Relaxed surfaces of Mg4Rh3Zn (I4/mmm)

Miller indices refer to the conventional cell with roughly a = 4.5 Å, c = 12.4 Å. A slab's termination, or an adsorbate's site, needn't be the most stable one. Unless it was free, the lattice is the bulk crystal's, which may come from another functional.

A (100) slab (16 Mg, 12 Rh and 4 Zn atoms), relaxed in RPBE with the first 16 atoms held:
32
Lattice="4.5358 0 0 0 12.5118 0 0 0 21.1437" pbc="T T F"
Zn 2.268 0 9.438
Mg 0 1.636 9.438
Rh 2.268 3.104 9.438
Mg 0 4.62 9.438
Rh 2.268 6.256 9.438
Mg 0 7.892 9.438
Rh 2.268 9.408 9.438
Mg 0 10.876 9.438
Rh 0 0 11.706
Mg 2.268 1.636 11.706
Rh 0 3.152 11.706
Mg 2.268 4.62 11.706
Zn 0 6.256 11.706
Mg 2.268 7.892 11.706
Rh 0 9.36 11.706
Mg 2.268 10.876 11.706
Mg 2.268 1.595 7.041
Mg 2.268 10.917 7.041
Zn 0 6.256 7.101
Mg 2.268 4.603 7.191
Mg 2.268 7.909 7.191
Rh 0 3.174 7.251
Rh 0 9.337 7.251
Rh 0 0 7.416
Rh 2.268 6.256 13.728
Rh 2.268 3.081 13.893
Rh 2.268 9.43 13.893
Zn 2.268 0 14.043
Mg 0 1.653 13.953
Mg 0 10.859 13.953
Mg 0 4.661 14.103
Mg 0 7.851 14.103

A (100) slab (16 Mg, 12 Rh and 4 Zn atoms), relaxed in RPBE with the first 16 atoms held:
32
Lattice="4.5358 0 0 0 12.5118 0 0 0 21.1437" pbc="T T F"
Mg 2.268 1.595 5.791
Mg 2.268 10.917 5.791
Mg 2.268 4.603 5.941
Zn 0 6.256 5.851
Mg 2.268 7.909 5.941
Rh 0 3.174 6.001
Rh 0 9.337 6.001
Rh 0 0 6.166
Zn 2.268 0 8.188
Mg 0 1.636 8.188
Rh 2.268 3.104 8.188
Mg 0 4.62 8.188
Rh 2.268 6.256 8.188
Mg 0 7.892 8.188
Rh 2.268 9.408 8.188
Mg 0 10.876 8.188
Rh 0 0 10.446
Mg 2.268 4.592 10.399
Mg 2.268 7.92 10.399
Mg 2.268 1.625 10.451
Rh 0 3.159 10.483
Rh 0 9.353 10.483
Mg 2.268 10.887 10.451
Zn 0 6.256 10.612
Rh 2.268 6.256 12.423
Rh 2.268 3.082 12.632
Rh 2.268 9.43 12.632
Mg 0 1.646 12.712
Mg 0 10.866 12.712
Zn 2.268 0 12.798
Mg 0 4.644 12.904
Mg 0 7.868 12.904

A (100) slab with Cl added as an adsorbate (1 Cl, 32 Mg, 24 Rh and 8 Zn atoms), relaxed in RPBE with the first 32 atoms held:
65
Lattice="9.0716 0 0 0 12.5118 0 0 0 21.1437" pbc="T T F"
Mg 2.268 1.595 5.791
Mg 6.804 1.595 5.791
Mg 2.268 10.917 5.791
Mg 6.804 10.917 5.791
Mg 2.268 4.603 5.941
Mg 6.804 4.603 5.941
Zn 0 6.256 5.851
Zn 4.536 6.256 5.851
Mg 2.268 7.909 5.941
Mg 6.804 7.909 5.941
Rh 0 3.174 6.001
Rh 4.536 3.174 6.001
Rh 0 9.337 6.001
Rh 4.536 9.337 6.001
Rh 0 0 6.166
Rh 4.536 0 6.166
Zn 2.268 0 8.188
Zn 6.804 0 8.188
Mg 0 1.636 8.188
Mg 4.536 1.636 8.188
Rh 2.268 3.104 8.188
Rh 6.804 3.104 8.188
Mg 0 4.62 8.188
Mg 4.536 4.62 8.188
Rh 2.268 6.256 8.188
Rh 6.804 6.256 8.188
Mg 0 7.892 8.188
Mg 4.536 7.892 8.188
Rh 2.268 9.408 8.188
Rh 6.804 9.408 8.188
Mg 0 10.876 8.188
Mg 4.536 10.876 8.188
Mg 2.253 4.614 10.348
Mg 6.801 7.896 10.325
Mg 6.79 1.626 10.408
Mg 6.796 4.585 10.434
Mg 2.263 7.928 10.42
Mg 2.256 10.873 10.399
Rh 0.004 0.021 10.522
Mg 2.264 1.633 10.507
Rh 4.496 3.174 10.508
Rh 9.071 3.159 10.522
Rh 9.063 9.349 10.496
Rh 4.541 9.352 10.49
Mg 6.808 10.887 10.496
Rh 4.518 12.501 10.454
Zn 9.062 6.246 10.642
Zn 4.528 6.26 10.62
Rh 2.31 6.214 12.402
Rh 6.833 6.351 12.416
Rh 6.765 2.944 12.628
Rh 2.375 3.292 12.648
Rh 6.822 9.194 12.599
Rh 2.285 9.552 12.644
Mg 4.426 1.625 12.723
Mg 8.943 10.849 12.746
Mg 4.704 10.853 12.73
Zn 6.839 0.261 12.816
Mg 0.154 1.672 12.786
Zn 2.291 12.214 12.773
Mg 4.684 4.671 12.93
Mg 0.14 7.86 12.927
Mg 4.442 7.868 12.923
Mg 8.949 4.672 12.96
Cl 0.922 3.217 14.715

A (100) slab with Cl added as an adsorbate (1 Cl, 32 Mg, 24 Rh and 8 Zn atoms), relaxed in RPBE with the first 32 atoms held:
65
Lattice="9.0716 0 0 0 12.5118 0 0 0 21.1437" pbc="T T F"
Mg 2.268 1.595 5.791
Mg 6.804 1.595 5.791
Mg 2.268 10.917 5.791
Mg 6.804 10.917 5.791
Mg 2.268 4.603 5.941
Mg 6.804 4.603 5.941
Zn 0 6.256 5.851
Zn 4.536 6.256 5.851
Mg 2.268 7.909 5.941
Mg 6.804 7.909 5.941
Rh 0 3.174 6.001
Rh 4.536 3.174 6.001
Rh 0 9.337 6.001
Rh 4.536 9.337 6.001
Rh 0 0 6.166
Rh 4.536 0 6.166
Zn 2.268 0 8.188
Zn 6.804 0 8.188
Mg 0 1.636 8.188
Mg 4.536 1.636 8.188
Rh 2.268 3.104 8.188
Rh 6.804 3.104 8.188
Mg 0 4.62 8.188
Mg 4.536 4.62 8.188
Rh 2.268 6.256 8.188
Rh 6.804 6.256 8.188
Mg 0 7.892 8.188
Mg 4.536 7.892 8.188
Rh 2.268 9.408 8.188
Rh 6.804 9.408 8.188
Mg 0 10.876 8.188
Mg 4.536 10.876 8.188
Mg 2.272 4.6 10.403
Mg 6.8 4.6 10.403
Mg 2.265 7.92 10.389
Mg 6.807 7.92 10.389
Mg 2.265 10.878 10.439
Mg 6.806 10.878 10.439
Rh 4.536 12.497 10.444
Rh 0 0.011 10.493
Mg 2.267 1.629 10.467
Mg 6.805 1.629 10.467
Rh 0 3.169 10.496
Rh 4.536 3.155 10.514
Rh 0 9.35 10.48
Rh 4.536 9.345 10.482
Zn 0 6.254 10.6
Zn 4.536 6.278 10.614
Rh 2.284 6.287 12.414
Rh 6.788 6.287 12.414
Rh 2.341 3.12 12.641
Rh 6.731 3.12 12.641
Rh 2.267 9.424 12.632
Rh 6.805 9.424 12.632
Mg 0 1.643 12.716
Mg 4.536 1.62 12.726
Mg 0 10.857 12.72
Mg 4.536 10.855 12.713
Zn 2.27 12.448 12.755
Zn 6.801 12.448 12.755
Mg 0 4.708 12.913
Mg 4.536 4.678 12.921
Mg 0 7.872 12.895
Mg 4.536 7.879 12.914
Cl 0 3.077 14.756

A (100) slab with Cl added as an adsorbate (1 Cl, 32 Mg, 24 Rh and 8 Zn atoms), relaxed in RPBE with the first 32 atoms held:
65
Lattice="9.0716 0 0 0 12.5118 0 0 0 21.1437" pbc="T T F"
Mg 2.268 1.595 5.791
Mg 6.804 1.595 5.791
Mg 2.268 10.917 5.791
Mg 6.804 10.917 5.791
Mg 2.268 4.603 5.941
Mg 6.804 4.603 5.941
Zn 0 6.256 5.851
Zn 4.536 6.256 5.851
Mg 2.268 7.909 5.941
Mg 6.804 7.909 5.941
Rh 0 3.174 6.001
Rh 4.536 3.174 6.001
Rh 0 9.337 6.001
Rh 4.536 9.337 6.001
Rh 0 0 6.166
Rh 4.536 0 6.166
Zn 2.268 0 8.188
Zn 6.804 0 8.188
Mg 0 1.636 8.188
Mg 4.536 1.636 8.188
Rh 2.268 3.104 8.188
Rh 6.804 3.104 8.188
Mg 0 4.62 8.188
Mg 4.536 4.62 8.188
Rh 2.268 6.256 8.188
Rh 6.804 6.256 8.188
Mg 0 7.892 8.188
Mg 4.536 7.892 8.188
Rh 2.268 9.408 8.188
Rh 6.804 9.408 8.188
Mg 0 10.876 8.188
Mg 4.536 10.876 8.188
Rh 4.555 0 10.44
Rh 9.052 0 10.44
Mg 2.268 4.564 10.403
Mg 6.804 4.607 10.392
Mg 2.268 7.948 10.403
Mg 6.804 7.905 10.392
Mg 2.268 1.608 10.456
Mg 6.804 1.636 10.451
Rh 4.539 3.158 10.492
Rh 9.069 3.158 10.492
Rh 4.539 9.353 10.492
Rh 9.069 9.353 10.492
Mg 2.268 10.904 10.456
Mg 6.804 10.876 10.451
Zn 0.02 6.256 10.632
Zn 4.516 6.256 10.632
Rh 2.268 6.256 12.424
Rh 6.804 6.256 12.424
Rh 2.268 3.024 12.638
Rh 6.804 3.114 12.623
Rh 6.804 9.398 12.623
Rh 2.268 9.488 12.638
Mg 4.554 1.637 12.718
Mg 9.053 1.637 12.718
Mg 4.554 10.875 12.718
Mg 9.053 10.875 12.718
Zn 6.804 0 12.777
Zn 2.268 0 12.861
Mg 0.004 4.636 12.938
Mg 4.532 4.636 12.938
Mg 0.004 7.876 12.938
Mg 4.532 7.876 12.938
Cl 2.268 6.256 14.84

A (100) slab (32 Mg, 24 Rh and 8 Zn atoms), relaxed in RPBE with the first 32 atoms held:
64
Lattice="9.0716 0 0 0 12.5118 0 0 0 21.1437" pbc="T T F"
Mg 2.268 1.595 5.791
Mg 6.804 1.595 5.791
Mg 2.268 10.917 5.791
Mg 6.804 10.917 5.791
Mg 2.268 4.603 5.941
Mg 6.804 4.603 5.941
Zn 0 6.256 5.851
Zn 4.536 6.256 5.851
Mg 2.268 7.909 5.941
Mg 6.804 7.909 5.941
Rh 0 3.174 6.001
Rh 4.536 3.174 6.001
Rh 0 9.337 6.001
Rh 4.536 9.337 6.001
Rh 0 0 6.166
Rh 4.536 0 6.166
Zn 2.268 0 8.188
Zn 6.804 0 8.188
Mg 0 1.636 8.188
Mg 4.536 1.636 8.188
Rh 2.268 3.104 8.188
Rh 6.804 3.104 8.188
Mg 0 4.62 8.188
Mg 4.536 4.62 8.188
Rh 2.268 6.256 8.188
Rh 6.804 6.256 8.188
Mg 0 7.892 8.188
Mg 4.536 7.892 8.188
Rh 2.268 9.408 8.188
Rh 6.804 9.408 8.188
Mg 0 10.876 8.188
Mg 4.536 10.876 8.188
Mg 2.261 4.614 10.329
Mg 6.796 7.898 10.329
Rh 0.003 0.002 10.444
Mg 6.801 1.617 10.43
Mg 6.81 4.582 10.439
Mg 2.274 7.928 10.439
Mg 2.266 10.892 10.427
Rh 4.535 12.509 10.441
Mg 2.273 1.624 10.503
Rh 0.004 3.151 10.494
Rh 4.534 3.163 10.499
Rh 9.07 9.347 10.497
Rh 4.54 9.361 10.495
Mg 6.809 10.888 10.504
Zn 4.533 6.243 10.63
Zn 9.069 6.267 10.627
Rh 2.289 6.16 12.423
Rh 6.823 6.351 12.423
Rh 2.284 3.322 12.603
Rh 6.818 9.189 12.605
Mg 0.165 1.652 12.728
Mg 4.398 1.651 12.726
Rh 6.818 2.939 12.665
Rh 2.282 9.574 12.663
Mg 4.701 10.86 12.73
Mg 8.933 10.859 12.725
Zn 6.819 0.287 12.908
Mg 4.684 4.651 12.936
Mg 8.958 4.651 12.918
Mg 0.148 7.859 12.934
Mg 4.421 7.861 12.923
Zn 2.283 12.225 12.897

A (100) slab with OH added as an adsorbate (1 H, 32 Mg, 1 O, 24 Rh and 8 Zn atoms), relaxed in RPBE with the first 32 atoms held:
66
Lattice="9.0716 0 0 0 12.5118 0 0 0 21.1437" pbc="T T F"
Mg 2.268 1.595 5.791
Mg 6.804 1.595 5.791
Mg 2.268 10.917 5.791
Mg 6.804 10.917 5.791
Mg 2.268 4.603 5.941
Mg 6.804 4.603 5.941
Zn 0 6.256 5.851
Zn 4.536 6.256 5.851
Mg 2.268 7.909 5.941
Mg 6.804 7.909 5.941
Rh 0 3.174 6.001
Rh 4.536 3.174 6.001
Rh 0 9.337 6.001
Rh 4.536 9.337 6.001
Rh 0 0 6.166
Rh 4.536 0 6.166
Zn 2.268 0 8.188
Zn 6.804 0 8.188
Mg 0 1.636 8.188
Mg 4.536 1.636 8.188
Rh 2.268 3.104 8.188
Rh 6.804 3.104 8.188
Mg 0 4.62 8.188
Mg 4.536 4.62 8.188
Rh 2.268 6.256 8.188
Rh 6.804 6.256 8.188
Mg 0 7.892 8.188
Mg 4.536 7.892 8.188
Rh 2.268 9.408 8.188
Rh 6.804 9.408 8.188
Mg 0 10.876 8.188
Mg 4.536 10.876 8.188
Mg 2.263 4.62 10.331
Mg 6.811 7.892 10.325
Mg 6.796 1.625 10.405
Mg 6.79 4.59 10.432
Mg 2.252 7.927 10.423
Mg 2.259 10.877 10.404
Rh 4.52 12.503 10.449
Rh 9.07 0.025 10.543
Mg 2.255 1.631 10.503
Rh 4.5 3.168 10.512
Rh 9.066 3.167 10.521
Rh 4.537 9.343 10.49
Rh 9.06 9.358 10.5
Mg 6.801 10.885 10.497
Zn 4.53 6.277 10.62
Zn 9.066 6.213 10.667
Rh 2.273 6.205 12.405
Rh 6.81 6.351 12.425
Rh 6.709 2.949 12.617
Rh 2.368 3.31 12.596
Rh 6.797 9.18 12.6
Rh 2.259 9.556 12.648
Mg 4.389 1.621 12.729
Mg 4.679 10.853 12.724
Zn 6.814 0.267 12.812
Mg 0.131 1.694 12.828
Mg 8.912 10.847 12.757
Zn 2.255 12.217 12.792
Mg 4.655 4.68 12.927
Mg 0.121 7.857 12.932
Mg 4.409 7.866 12.928
Mg 8.916 4.667 13.018
O 0.64 3.186 14.15
H 0.995 3.167 15.05
